Relaxed structures from a DFT study of W at the (10-13)[1-210] symmetric tilt grain boundary in hcp Ru

They can include metastable forms and reference structures, such as a clean host or a free molecule. Learned potentials proposed many of the starting structures, and made any amorphous part.

A periodic cell (Ru131W), relaxed in r2SCAN with the first 18 atoms held:
132
Lattice="8.1123 0 0 4.0562 8.2173 0 0 0 26.9493" pbc="T T T"
Ru 2.028 3.546 0
Ru 4.732 3.546 0
Ru 7.436 3.546 0
Ru 4.732 7.315 0
Ru 7.436 7.315 0
Ru 10.14 7.315 0
Ru 2.028 1.068 1.256
Ru 4.732 1.068 1.256
Ru 7.436 1.068 1.256
Ru 3.38 5.482 1.331
Ru 6.084 5.482 1.331
Ru 8.788 5.482 1.331
Ru 3.38 5.482 25.618
Ru 6.084 5.482 25.618
Ru 8.788 5.482 25.618
Ru 2.028 1.068 25.694
Ru 4.732 1.068 25.694
Ru 7.436 1.068 25.694
Ru 3.378 3.079 2.321
Ru 6.082 3.079 2.321
Ru 8.786 3.079 2.321
Ru 4.732 7.537 2.617
Ru 7.436 7.537 2.617
Ru 10.14 7.537 2.615
Ru 4.731 5.097 3.572
Ru 7.436 5.097 3.572
Ru 10.14 5.097 3.574
Ru 2.028 1.34 3.838
Ru 4.732 1.34 3.838
Ru 7.437 1.34 3.838
Ru 6.083 7.101 4.816
Ru 8.788 7.101 4.816
Ru 11.49 7.101 4.816
Ru 3.381 3.336 4.997
Ru 6.085 3.337 4.995
Ru 8.788 3.336 4.997
Ru 0.674 0.891 6.027
Ru 3.38 0.891 6.027
Ru 6.083 0.891 6.029
Ru 4.733 5.327 6.224
Ru 7.437 5.327 6.224
Ru 10.141 5.325 6.227
Ru 2.028 2.89 7.245
Ru 4.733 2.889 7.241
Ru 7.436 2.889 7.242
Ru 6.085 7.327 7.436
Ru 8.79 7.324 7.438
Ru 11.493 7.324 7.438
Ru 3.381 4.88 8.467
Ru 6.084 4.884 8.469
Ru 8.788 4.88 8.467
Ru 0.671 1.119 8.646
Ru 3.389 1.119 8.646
Ru 6.086 1.114 8.656
Ru 4.732 6.88 9.625
Ru 7.436 6.88 9.625
Ru 10.14 6.874 9.632
Ru 2.029 3.124 9.899
Ru 4.735 3.116 9.884
Ru 7.436 3.116 9.884
Ru 2.029 0.679 10.851
Ru 4.731 0.678 10.858
Ru 7.44 0.679 10.858
Ru 3.379 5.139 11.14
Ru 6.086 5.142 11.144
Ru 8.794 5.14 11.141
Ru 3.387 2.741 12.138
Ru 6.083 2.741 12.137
Ru 8.78 2.741 12.138
Ru 4.729 7.137 12.214
Ru 7.444 7.137 12.214
Ru 10.143 7.144 12.22
W 2.029 0.917 13.475
Ru 4.748 0.891 13.475
Ru 7.422 0.892 13.475
Ru 4.729 4.68 13.475
Ru 7.433 4.68 13.476
Ru 10.138 4.672 13.475
Ru 4.727 7.138 14.736
Ru 7.443 7.138 14.736
Ru 10.141 7.145 14.73
Ru 3.388 2.74 14.812
Ru 6.084 2.739 14.814
Ru 8.781 2.741 14.812
Ru 3.378 5.139 15.809
Ru 6.086 5.141 15.806
Ru 8.794 5.139 15.809
Ru 2.029 0.678 16.099
Ru 4.73 0.678 16.093
Ru 7.439 0.679 16.093
Ru 2.028 3.124 17.05
Ru 4.734 3.116 17.066
Ru 7.435 3.116 17.066
Ru 4.732 6.879 17.325
Ru 7.436 6.879 17.325
Ru 10.14 6.873 17.318
Ru 0.67 1.119 18.303
Ru 3.388 1.119 18.304
Ru 6.085 1.114 18.294
Ru 3.38 4.879 18.484
Ru 6.084 4.884 18.482
Ru 8.788 4.88 18.483
Ru 6.085 7.328 19.514
Ru 8.79 7.325 19.511
Ru 11.493 7.325 19.511
Ru 2.028 2.89 19.705
Ru 4.733 2.888 19.708
Ru 7.436 2.888 19.708
Ru 4.733 5.327 20.726
Ru 7.436 5.327 20.726
Ru 10.14 5.325 20.722
Ru 0.675 0.891 20.923
Ru 3.38 0.891 20.923
Ru 6.083 0.89 20.922
Ru 3.381 3.336 21.952
Ru 6.085 3.338 21.954
Ru 8.788 3.336 21.952
Ru 6.084 7.101 22.134
Ru 8.789 7.1 22.134
Ru 11.491 7.1 22.134
Ru 2.028 1.341 23.112
Ru 4.732 1.341 23.112
Ru 7.436 1.341 23.112
Ru 4.731 5.097 23.378
Ru 7.436 5.097 23.378
Ru 10.14 5.097 23.376
Ru 4.732 7.537 24.333
Ru 7.436 7.537 24.333
Ru 10.14 7.538 24.334
Ru 3.378 3.08 24.628
Ru 6.083 3.08 24.629
Ru 8.787 3.08 24.629

A slab (Ru131W), relaxed in r2SCAN with the first 18 atoms held:
132
Lattice="8.1123 0 0 4.0562 8.2173 0 0 0 38.53" pbc="T T F"
Ru 3.381 5.483 18.54
Ru 6.085 5.483 18.54
Ru 8.789 5.483 18.54
Ru 2.029 1.065 18.611
Ru 4.733 1.065 18.611
Ru 7.437 1.065 18.611
Ru 2.029 3.547 19.868
Ru 4.733 3.547 19.868
Ru 7.437 3.547 19.868
Ru 4.733 7.319 19.875
Ru 7.437 7.319 19.875
Ru 10.141 7.319 19.875
Ru 2.029 1.07 21.126
Ru 4.733 1.07 21.126
Ru 7.437 1.07 21.126
Ru 3.381 5.483 21.204
Ru 6.085 5.483 21.204
Ru 8.789 5.483 21.204
Ru 2.02 0.896 6.493
Ru 4.724 0.896 6.493
Ru 7.429 0.896 6.493
Ru 4.723 4.679 6.702
Ru 7.427 4.679 6.702
Ru 10.131 4.679 6.702
Ru 4.723 7.172 7.527
Ru 7.428 7.172 7.527
Ru 10.132 7.173 7.527
Ru 3.372 2.722 7.715
Ru 6.077 2.722 7.715
Ru 8.781 2.722 7.715
Ru 3.372 5.124 8.794
Ru 6.076 5.124 8.794
Ru 8.78 5.124 8.794
Ru 2.02 0.653 8.985
Ru 4.724 0.653 8.985
Ru 7.428 0.653 8.985
Ru 2.019 3.12 9.993
Ru 4.724 3.12 9.993
Ru 7.428 3.12 9.993
Ru 4.724 6.899 10.19
Ru 7.429 6.899 10.19
Ru 10.133 6.899 10.19
Ru 0.669 1.119 11.206
Ru 3.373 1.119 11.206
Ru 6.077 1.119 11.206
Ru 3.373 4.875 11.406
Ru 6.077 4.875 11.406
Ru 8.781 4.875 11.406
Ru 6.078 7.315 12.406
Ru 8.782 7.315 12.406
Ru 11.486 7.315 12.406
Ru 2.021 2.891 12.632
Ru 4.726 2.891 12.632
Ru 7.429 2.891 12.632
Ru 4.727 5.337 13.649
Ru 7.431 5.337 13.649
Ru 10.135 5.337 13.649
Ru 0.671 0.89 13.834
Ru 3.375 0.89 13.834
Ru 6.079 0.89 13.834
Ru 3.377 3.335 14.868
Ru 6.081 3.335 14.869
Ru 8.785 3.335 14.868
Ru 6.08 7.103 15.046
Ru 8.784 7.103 15.046
Ru 11.488 7.103 15.046
Ru 2.025 1.337 16.025
Ru 4.729 1.337 16.025
Ru 7.433 1.337 16.024
Ru 4.729 5.095 16.297
Ru 7.434 5.095 16.297
Ru 10.138 5.095 16.297
Ru 4.731 7.536 17.25
Ru 7.435 7.536 17.25
Ru 10.139 7.536 17.25
Ru 3.378 3.081 17.549
Ru 6.082 3.082 17.55
Ru 8.786 3.081 17.55
Ru 3.378 3.077 22.2
Ru 6.083 3.079 22.199
Ru 8.788 3.078 22.2
Ru 4.733 7.538 22.493
Ru 7.437 7.538 22.493
Ru 10.141 7.537 22.492
Ru 4.732 5.103 23.446
Ru 7.437 5.103 23.446
Ru 10.141 5.1 23.451
Ru 2.029 1.345 23.713
Ru 4.735 1.346 23.708
Ru 7.436 1.346 23.708
Ru 6.085 7.111 24.688
Ru 8.79 7.109 24.688
Ru 11.493 7.109 24.689
Ru 3.383 3.342 24.876
Ru 6.086 3.346 24.866
Ru 8.789 3.342 24.876
Ru 0.678 0.889 25.902
Ru 3.379 0.889 25.902
Ru 6.085 0.89 25.907
Ru 4.733 5.326 26.108
Ru 7.439 5.326 26.108
Ru 10.142 5.325 26.104
Ru 2.03 2.879 27.128
Ru 4.735 2.89 27.113
Ru 7.436 2.89 27.114
Ru 6.086 7.334 27.327
Ru 8.79 7.333 27.327
Ru 11.494 7.332 27.327
Ru 3.387 4.891 28.334
Ru 6.086 4.891 28.338
Ru 8.785 4.892 28.334
Ru 0.675 1.114 28.544
Ru 3.385 1.115 28.544
Ru 6.086 1.124 28.537
Ru 4.741 6.861 29.546
Ru 7.431 6.862 29.546
Ru 10.142 6.873 29.549
Ru 2.03 3.142 29.736
Ru 4.726 3.12 29.747
Ru 7.447 3.12 29.747
W 2.031 0.714 30.83
Ru 4.765 0.728 30.811
Ru 7.41 0.728 30.812
Ru 3.376 5.166 30.975
Ru 6.087 5.179 30.997
Ru 8.796 5.166 30.975
Ru 6.086 2.677 31.846
Ru 3.365 2.669 31.86
Ru 8.807 2.668 31.86
Ru 10.143 7.114 32.038
Ru 4.743 7.112 32.054
Ru 7.432 7.112 32.054

A slab (Ru131W), relaxed in r2SCAN with the first 18 atoms held:
132
Lattice="8.1123 0 0 4.0562 8.2173 0 0 0 38.53" pbc="T T F"
Ru 3.381 5.483 18.54
Ru 6.085 5.483 18.54
Ru 8.789 5.483 18.54
Ru 2.029 1.065 18.611
Ru 4.733 1.065 18.611
Ru 7.437 1.065 18.611
Ru 2.029 3.547 19.868
Ru 4.733 3.547 19.868
Ru 7.437 3.547 19.868
Ru 4.733 7.319 19.875
Ru 7.437 7.319 19.875
Ru 10.141 7.319 19.875
Ru 2.029 1.07 21.126
Ru 4.733 1.07 21.126
Ru 7.437 1.07 21.126
Ru 3.381 5.483 21.204
Ru 6.085 5.483 21.204
Ru 8.789 5.483 21.204
Ru 2.034 0.894 6.482
Ru 4.735 0.904 6.482
Ru 7.437 0.894 6.482
Ru 4.733 4.693 6.698
Ru 7.438 4.683 6.679
Ru 10.142 4.684 6.679
Ru 4.734 7.169 7.517
Ru 7.446 7.182 7.507
Ru 10.136 7.183 7.506
Ru 3.382 2.724 7.711
Ru 6.088 2.724 7.711
Ru 8.792 2.7 7.697
Ru 3.386 5.117 8.788
Ru 6.082 5.117 8.787
W 8.79 5.114 8.768
Ru 2.029 0.649 8.975
Ru 4.734 0.648 8.983
Ru 7.439 0.649 8.976
Ru 2.037 3.115 9.987
Ru 4.733 3.121 9.989
Ru 7.43 3.115 9.987
Ru 4.734 6.901 10.19
Ru 7.435 6.903 10.186
Ru 10.145 6.903 10.185
Ru 0.678 1.123 11.203
Ru 3.384 1.117 11.214
Ru 6.084 1.117 11.214
Ru 3.379 4.875 11.401
Ru 6.088 4.875 11.401
Ru 8.79 4.878 11.42
Ru 6.085 7.312 12.415
Ru 8.79 7.317 12.392
Ru 11.494 7.312 12.414
Ru 2.027 2.893 12.633
Ru 4.733 2.885 12.628
Ru 7.438 2.893 12.633
Ru 4.734 5.335 13.648
Ru 7.43 5.337 13.653
Ru 10.15 5.337 13.653
Ru 0.677 0.894 13.834
Ru 3.382 0.887 13.834
Ru 6.085 0.887 13.834
Ru 3.382 3.333 14.868
Ru 6.084 3.333 14.868
Ru 8.789 3.336 14.87
Ru 6.084 7.101 15.045
Ru 8.788 7.103 15.042
Ru 11.493 7.101 15.045
Ru 2.029 1.336 16.025
Ru 4.733 1.335 16.021
Ru 7.437 1.336 16.025
Ru 4.732 5.093 16.298
Ru 7.436 5.094 16.299
Ru 10.141 5.093 16.299
Ru 7.437 7.535 17.25
Ru 10.141 7.535 17.25
Ru 4.733 7.535 17.25
Ru 3.38 3.082 17.551
Ru 6.083 3.082 17.55
Ru 8.788 3.082 17.551
Ru 3.379 3.079 22.199
Ru 6.083 3.079 22.199
Ru 8.788 3.079 22.199
Ru 4.733 7.539 22.492
Ru 7.437 7.538 22.492
Ru 10.141 7.538 22.492
Ru 4.733 5.104 23.445
Ru 7.437 5.104 23.445
Ru 10.141 5.104 23.445
Ru 2.029 1.346 23.71
Ru 4.733 1.346 23.71
Ru 7.437 1.346 23.71
Ru 6.085 7.109 24.687
Ru 8.789 7.11 24.687
Ru 11.493 7.109 24.687
Ru 3.381 3.345 24.869
Ru 6.086 3.345 24.869
Ru 8.79 3.345 24.869
Ru 0.676 0.889 25.908
Ru 3.38 0.889 25.908
Ru 6.085 0.889 25.908
Ru 4.733 5.324 26.106
Ru 7.438 5.324 26.106
Ru 10.142 5.324 26.106
Ru 2.029 2.882 27.114
Ru 4.733 2.882 27.114
Ru 7.437 2.882 27.114
Ru 6.086 7.332 27.325
Ru 8.79 7.332 27.325
Ru 11.494 7.332 27.325
Ru 3.382 4.897 28.335
Ru 6.086 4.897 28.335
Ru 8.79 4.897 28.336
Ru 0.677 1.12 28.539
Ru 3.381 1.12 28.539
Ru 6.085 1.12 28.538
Ru 4.734 6.872 29.541
Ru 7.438 6.872 29.541
Ru 10.142 6.872 29.541
Ru 2.03 3.127 29.727
Ru 4.734 3.127 29.727
Ru 7.438 3.127 29.727
Ru 2.031 0.726 30.811
Ru 4.735 0.726 30.811
Ru 7.439 0.726 30.811
Ru 3.381 5.176 30.996
Ru 6.086 5.176 30.996
Ru 8.79 5.176 30.995
Ru 3.381 2.685 31.822
Ru 6.085 2.685 31.822
Ru 8.79 2.685 31.822
Ru 4.735 7.115 32.034
Ru 7.439 7.115 32.034
Ru 10.143 7.115 32.034

A slab (Ru131W), relaxed in r2SCAN with the first 18 atoms held:
132
Lattice="8.1123 0 0 4.0562 8.2173 0 0 0 38.53" pbc="T T F"
Ru 3.381 5.483 18.54
Ru 6.085 5.483 18.54
Ru 8.789 5.483 18.54
Ru 2.029 1.065 18.611
Ru 4.733 1.065 18.611
Ru 7.437 1.065 18.611
Ru 2.029 3.547 19.868
Ru 4.733 3.547 19.868
Ru 7.437 3.547 19.868
Ru 4.733 7.319 19.875
Ru 7.437 7.319 19.875
Ru 10.141 7.319 19.875
Ru 2.029 1.07 21.126
Ru 4.733 1.07 21.126
Ru 7.437 1.07 21.126
Ru 3.381 5.483 21.204
Ru 6.085 5.483 21.204
Ru 8.789 5.483 21.204
Ru 2.009 0.897 6.494
Ru 4.713 0.897 6.494
Ru 7.417 0.897 6.494
Ru 4.712 4.68 6.703
Ru 7.416 4.68 6.703
Ru 10.12 4.68 6.703
Ru 4.713 7.173 7.528
Ru 7.417 7.173 7.528
Ru 10.121 7.173 7.528
Ru 3.362 2.723 7.716
Ru 6.066 2.723 7.716
Ru 8.77 2.723 7.716
Ru 3.362 5.125 8.795
Ru 6.066 5.125 8.795
Ru 8.77 5.125 8.795
Ru 2.01 0.654 8.986
Ru 4.714 0.654 8.987
Ru 7.418 0.654 8.987
Ru 2.01 3.121 9.995
Ru 4.714 3.121 9.995
Ru 7.418 3.121 9.995
Ru 4.715 6.899 10.191
Ru 7.419 6.899 10.191
Ru 10.123 6.899 10.191
Ru 0.661 1.12 11.207
Ru 3.365 1.12 11.207
Ru 6.069 1.12 11.207
Ru 3.364 4.876 11.407
Ru 6.068 4.876 11.407
Ru 8.773 4.876 11.407
Ru 6.07 7.315 12.407
Ru 8.775 7.315 12.407
Ru 11.479 7.315 12.407
Ru 2.014 2.892 12.632
Ru 4.718 2.892 12.632
Ru 7.422 2.892 12.632
Ru 4.721 5.338 13.649
Ru 7.425 5.338 13.649
Ru 10.129 5.338 13.65
Ru 0.665 0.891 13.835
Ru 3.369 0.891 13.834
Ru 6.073 0.891 13.835
Ru 3.371 3.335 14.869
Ru 6.076 3.335 14.869
Ru 8.78 3.335 14.869
Ru 6.075 7.104 15.047
Ru 8.779 7.104 15.047
Ru 11.483 7.104 15.047
Ru 2.021 1.337 16.025
Ru 4.725 1.337 16.025
Ru 7.429 1.337 16.025
Ru 4.726 5.095 16.297
Ru 7.431 5.095 16.297
Ru 10.135 5.095 16.297
Ru 4.729 7.536 17.25
Ru 7.433 7.535 17.25
Ru 10.137 7.536 17.25
Ru 3.375 3.081 17.549
Ru 6.08 3.082 17.55
Ru 8.784 3.081 17.55
Ru 3.379 3.078 22.204
Ru 6.083 3.08 22.199
Ru 8.787 3.08 22.199
Ru 4.732 7.539 22.492
Ru 7.437 7.538 22.494
Ru 10.142 7.539 22.492
Ru 4.733 5.104 23.448
Ru 7.437 5.105 23.448
Ru 10.141 5.104 23.447
Ru 2.029 1.348 23.712
Ru 4.731 1.348 23.712
Ru 7.437 1.349 23.706
Ru 6.086 7.109 24.681
Ru 8.788 7.109 24.681
Ru 11.493 7.113 24.689
Ru 3.381 3.344 24.871
Ru 6.085 3.343 24.876
Ru 8.79 3.343 24.877
Ru 0.673 0.896 25.904
Ru 3.38 0.892 25.922
Ru 6.087 0.896 25.904
Ru 4.733 5.329 26.112
Ru 7.437 5.329 26.111
Ru 10.141 5.329 26.112
Ru 2.026 2.883 27.111
Ru 4.734 2.883 27.111
Ru 7.436 2.885 27.124
Ru 6.08 7.341 27.316
Ru 8.794 7.341 27.317
Ru 11.493 7.336 27.331
Ru 3.381 4.9 28.342
Ru 6.089 4.89 28.346
Ru 8.785 4.891 28.346
Ru 0.68 1.123 28.541
Ru 3.38 1.137 28.541
Ru 6.08 1.123 28.542
Ru 4.739 6.881 29.56
W 7.437 6.861 29.573
Ru 10.134 6.88 29.56
Ru 2.029 3.13 29.737
Ru 4.731 3.13 29.737
Ru 7.437 3.129 29.737
Ru 2.021 0.724 30.829
Ru 4.742 0.725 30.829
Ru 7.438 0.734 30.822
Ru 3.381 5.183 31
Ru 6.069 5.172 31.041
Ru 8.805 5.172 31.042
Ru 3.38 2.692 31.836
Ru 6.087 2.689 31.831
Ru 8.786 2.689 31.831
Ru 4.725 7.117 32.051
Ru 7.437 7.132 32.057
Ru 10.149 7.117 32.05

A slab (Ru131W), relaxed in r2SCAN with the first 18 atoms held:
132
Lattice="8.1123 0 0 4.0562 8.2173 0 0 0 38.53" pbc="T T F"
Ru 3.381 5.483 18.54
Ru 6.085 5.483 18.54
Ru 8.789 5.483 18.54
Ru 2.029 1.065 18.611
Ru 4.733 1.065 18.611
Ru 7.437 1.065 18.611
Ru 2.029 3.547 19.868
Ru 4.733 3.547 19.868
Ru 7.437 3.547 19.868
Ru 4.733 7.319 19.875
Ru 7.437 7.319 19.875
Ru 10.141 7.319 19.875
Ru 2.029 1.07 21.126
Ru 4.733 1.07 21.126
Ru 7.437 1.07 21.126
Ru 3.381 5.483 21.204
Ru 6.085 5.483 21.204
Ru 8.789 5.483 21.204
Ru 2.024 0.903 6.477
Ru 4.732 0.903 6.478
Ru 7.435 0.874 6.486
Ru 4.74 4.677 6.665
W 7.434 4.745 6.725
Ru 10.129 4.677 6.666
Ru 4.73 7.162 7.521
Ru 7.434 7.186 7.499
Ru 10.14 7.163 7.52
Ru 3.379 2.722 7.703
Ru 6.097 2.706 7.717
Ru 8.773 2.706 7.717
Ru 3.379 5.123 8.782
Ru 6.087 5.122 8.796
Ru 8.783 5.122 8.796
Ru 2.019 0.649 8.987
Ru 4.738 0.648 8.986
Ru 7.435 0.649 8.979
Ru 2.028 3.122 9.991
Ru 4.727 3.122 9.991
Ru 7.434 3.113 9.993
Ru 4.727 6.904 10.192
Ru 7.435 6.904 10.184
Ru 10.143 6.904 10.192
Ru 0.676 1.118 11.206
Ru 3.379 1.116 11.205
Ru 6.082 1.118 11.206
Ru 3.379 4.873 11.399
Ru 6.087 4.873 11.417
Ru 8.783 4.873 11.417
Ru 6.083 7.315 12.407
Ru 8.788 7.316 12.407
Ru 11.492 7.312 12.408
Ru 2.027 2.888 12.628
Ru 4.729 2.888 12.628
Ru 7.434 2.89 12.632
Ru 4.728 5.336 13.65
Ru 7.436 5.336 13.649
Ru 10.143 5.336 13.65
Ru 0.675 0.889 13.831
Ru 3.379 0.887 13.827
Ru 6.083 0.889 13.831
Ru 3.38 3.332 14.867
Ru 6.083 3.333 14.869
Ru 8.788 3.333 14.869
Ru 6.082 7.1 15.046
Ru 8.787 7.1 15.046
Ru 11.491 7.103 15.047
Ru 2.029 1.336 16.022
Ru 4.73 1.336 16.022
Ru 7.436 1.337 16.024
Ru 4.731 5.095 16.297
Ru 7.436 5.094 16.297
Ru 10.14 5.095 16.297
Ru 7.436 7.536 17.25
Ru 4.732 7.536 17.251
Ru 10.14 7.536 17.251
Ru 6.082 3.081 17.55
Ru 8.788 3.081 17.549
Ru 3.379 3.083 17.554
Ru 3.379 3.079 22.2
Ru 6.083 3.079 22.2
Ru 8.787 3.079 22.2
Ru 4.733 7.539 22.493
Ru 7.437 7.539 22.493
Ru 10.141 7.539 22.493
Ru 4.733 5.105 23.446
Ru 7.437 5.105 23.446
Ru 10.141 5.105 23.446
Ru 2.029 1.347 23.711
Ru 4.733 1.347 23.711
Ru 7.437 1.347 23.712
Ru 6.085 7.111 24.689
Ru 8.789 7.111 24.689
Ru 11.493 7.111 24.689
Ru 3.381 3.347 24.871
Ru 6.085 3.347 24.871
Ru 8.79 3.347 24.871
Ru 0.676 0.891 25.91
Ru 3.38 0.891 25.91
Ru 6.084 0.891 25.91
Ru 4.733 5.326 26.108
Ru 7.437 5.326 26.108
Ru 10.141 5.326 26.108
Ru 2.029 2.884 27.117
Ru 4.733 2.884 27.117
Ru 7.437 2.884 27.117
Ru 6.085 7.334 27.328
Ru 8.79 7.334 27.328
Ru 11.494 7.334 27.328
Ru 3.381 4.9 28.339
Ru 6.085 4.9 28.339
Ru 8.789 4.9 28.339
Ru 0.676 1.123 28.542
Ru 3.381 1.123 28.542
Ru 6.085 1.123 28.542
Ru 4.733 6.875 29.545
Ru 7.437 6.875 29.545
Ru 10.142 6.875 29.545
Ru 2.029 3.13 29.73
Ru 4.733 3.13 29.73
Ru 7.438 3.13 29.73
Ru 2.03 0.729 30.815
Ru 4.734 0.729 30.815
Ru 7.439 0.729 30.815
Ru 3.381 5.179 31
Ru 6.085 5.179 30.999
Ru 8.789 5.179 30.999
Ru 3.381 2.688 31.826
Ru 6.085 2.688 31.826
Ru 8.789 2.688 31.826
Ru 4.734 7.118 32.038
Ru 7.439 7.118 32.038
Ru 10.143 7.118 32.038
